Relaxed point defects in SeS4Zn5 (I-4)

Each is one defect in a periodic cell, named by the atoms that it adds and removes. Nearby atoms may have rearranged, and its site needn't be the most stable one. Unless it was free, the lattice is the bulk crystal's, which may come from another functional.

One Zn vacancy (S24Se6Zn29, net moment 1.1 μB), relaxed in r2SCAN+rVV10:
59
Lattice="4.2861 4.2861 -8.1321 -8.5722 0 -5.4214 -17.1444 8.5722 0" pbc="T T T"
S -6.872 3.44 -10.838
S -13.716 6.865 -10.835
Se -17.136 8.577 -10.84
S -12 10.281 -10.823
Zn -2.496 3.433 -9.568
Zn -6.023 5.224 -9.578
Zn -12.863 8.567 -9.488
Zn -9.456 6.803 -9.434
Zn -16.249 10.349 -9.424
S -9.427 2.6 -8.134
Se -4.295 4.272 -8.134
S -7.713 5.983 -8.138
S 0.84 5.988 -8.149
S -11.161 7.718 -8.131
S -2.6 7.715 -8.142
S -23.123 9.425 -8.126
S -14.536 9.452 -8.121
S -17.999 11.159 -8.126
Zn -8.522 4.269 -6.751
Zn 0.01 4.292 -6.782
Zn -15.377 7.687 -6.845
Zn -6.799 7.681 -6.839
Zn -18.923 9.461 -6.827
Zn -10.338 9.467 -6.831
Zn -5.229 2.539 -6.675
Zn -11.974 6.032 -6.728
Zn -3.407 6.043 -6.733
Zn -13.71 11.161 -6.728
S -3.446 1.687 -5.418
S -6.925 3.367 -5.395
S -18.823 5.133 -5.429
S -10.269 5.133 -5.429
S -1.698 5.137 -5.424
S -22.271 6.883 -5.413
S -13.715 6.875 -5.426
Se -17.141 8.575 -5.423
S -12.005 10.266 -5.415
Se -8.515 0.117 -5.333
Zn -6.092 5.104 -4.166
Zn -11.047 3.367 -4.104
Zn -2.534 3.393 -4.122
Zn -14.633 5.169 -4.131
Zn -12.863 8.571 -4.063
Zn -18.027 6.805 -4.011
Zn -9.457 6.794 -4.016
Zn -21.469 8.597 -4.007
Zn -16.253 10.345 -4.001
S -6.052 0.85 -2.761
S -9.379 2.545 -2.777
Se -12.856 4.285 -2.72
Se -4.306 4.277 -2.716
S -7.715 5.976 -2.715
S -19.709 7.733 -2.689
S -11.162 7.714 -2.712
Zn -1.717 0.899 -1.365
Zn -5.22 2.46 -1.361
Zn -8.59 4.218 -1.424
Zn -15.408 7.724 -1.357
Zn -11.968 6.045 -1.295
